Relaxed structures: Fm-3m LaS(100) on Fd-3m LiZn(100)

1 cell of LaS(100) on 1 of LiZn(100), with [01-1] along [011]; the film is strained by +3.6% and +3.6% in the plane and −1.3% along its normal. The learned potential PET-MAD placed the film on the substrate, for up to three pairs of terminations. DFT then relaxed up to 6 Å on each side of the interface, with the rest of the substrate held and the rest of the film rigid, and the same atoms of each slab alone.

The interface (4 La, 8 Li, 4 S and 8 Zn atoms), relaxed in r2SCAN+rVV10:
24
Lattice="4.2967 0 0 0 4.2967 0 0 0 35.84" pbc="T T F"
Li 2.146 0.003 6.719
Zn 4.291 2.149 7.159
Zn 4.295 0.001 8.46
Li 2.146 2.151 8.556
Zn 2.148 0.002 9.977
Li 0 2.149 10.06
Li 0.001 0 11.49
Zn 2.147 2.148 11.496
Zn 0.004 2.151 12.984
Li 2.144 4.285 12.977
Li 2.151 2.13 14.445
Zn 4.295 0.004 14.495
Li 0.002 2.156 15.958
Zn 2.147 4.275 16.016
Zn 2.146 2.123 17.256
Li 0.013 4.287 17.946
La 2.147 2.11 20.307
S 4.295 4.258 20.368
S 2.145 2.104 23.198
La 4.295 4.252 23.278
La 2.151 2.103 26.143
S 0 4.25 26.133
La 4.296 4.251 28.894
S 2.15 2.101 29.131

The strained slab of Fm-3m LaS(100) alone (4 La and 4 S atoms), relaxed in r2SCAN+rVV10:
8
Lattice="4.2967 0 0 0 4.2967 0 0 0 22.4" pbc="T T F"
S 0.002 4.243 6.763
La 2.148 2.096 6.999
S 2.148 2.094 9.759
La 0.002 4.243 9.756
S 0 4.24 12.64
La 2.152 2.093 12.65
La 0 4.241 15.4
S 2.15 2.092 15.637
